Relaxed structures: In4SnSe8

In In4SnSe8, every In atom was replaced by Al, Ga or Tl. Each began in the structure of In4SnSe8, and the atoms and the lattice relaxed within its symmetry.

In4SnSe8 (R3m), relaxed in PBEsol (GPAW):
{"group": "R3m", "cell": {"a": 7.896, "c": 19.288}, "sites": [["In", "3a", 0, 0, 0.9993], ["In", "9b", 0.0305, 0.5153, 0.1326], ["Se", "3a", 0, 0, 0.3792], ["Se", "3a", 0, 0, 0.8648], ["Se", "9b", 0.0254, 0.5127, 0.3823], ["Se", "9b", 0.1673, 0.3346, 0.2159], ["Sn", "3a", 0, 0, 0.6198]]}

Al4SnSe8 (R3m), relaxed in PBEsol (GPAW):
{"group": "R3m", "cell": {"a": 7.431, "c": 18.439}, "sites": [["Al", "3a", 0, 0, 0.9992], ["Al", "9b", 0.1837, 0.3674, 0.2008], ["Se", "3a", 0, 0, 0.1314], ["Se", "3a", 0, 0, 0.6188], ["Se", "9b", 0.1702, 0.3403, 0.458], ["Se", "9b", 0.1744, 0.3488, 0.9462], ["Sn", "3a", 0, 0, 0.38]]}

Ga4SnSe8 (R3m), unstable to distortion according to a learned potential, relaxed in PBEsol (GPAW):
{"group": "R3m", "cell": {"a": 7.517, "c": 18.596}, "sites": [["Ga", "3a", 0, 0, 0.0017], ["Ga", "9b", 0.1848, 0.3695, 0.1998], ["Se", "3a", 0, 0, 0.1343], ["Se", "3a", 0, 0, 0.6184], ["Se", "9b", 0.1694, 0.3387, 0.4563], ["Se", "9b", 0.1742, 0.3485, 0.9479], ["Sn", "3a", 0, 0, 0.378]]}

Tl4SnSe8 (R3m), relaxed in PBEsol (GPAW):
{"group": "R3m", "cell": {"a": 8.084, "c": 19.633}, "sites": [["Se", "3a", 0, 0, 0.3786], ["Se", "3a", 0, 0, 0.8617], ["Se", "9b", 0.0288, 0.5144, 0.38], ["Se", "9b", 0.1696, 0.3393, 0.2192], ["Sn", "3a", 0, 0, 0.6212], ["Tl", "3a", 0, 0, 0.9973], ["Tl", "9b", 0.0309, 0.5155, 0.133]]}

Tl4SnSe8 (R3m), held on the lattice of In4SnSe8, relaxed in r2SCAN (VASP):
{"group": "R3m", "cell": {"a": 7.963, "c": 19.47}, "sites": [["Se", "3a", 0, 0, 0.376], ["Se", "3a", 0, 0, 0.8624], ["Se", "9b", 0.0003, 0.5002, 0.8867], ["Se", "9b", 0.0264, 0.5132, 0.3799], ["Sn", "3a", 0, 0, 0.6216], ["Tl", "3a", 0, 0, 0.9967], ["Tl", "9b", 0.0318, 0.5159, 0.133]]}

Tl4SnSe8 (R3m), held on the lattice of In4SnSe8, relaxed in PBEsol (GPAW):
{"group": "R3m", "cell": {"a": 7.896, "c": 19.287}, "sites": [["Se", "3a", 0, 0, 0.3743], ["Se", "3a", 0, 0, 0.8613], ["Se", "9b", 0.004, 0.502, 0.8871], ["Se", "9b", 0.0268, 0.5134, 0.3806], ["Sn", "3a", 0, 0, 0.6216], ["Tl", "3a", 0, 0, 0.9964], ["Tl", "9b", 0.0332, 0.5166, 0.133]]}
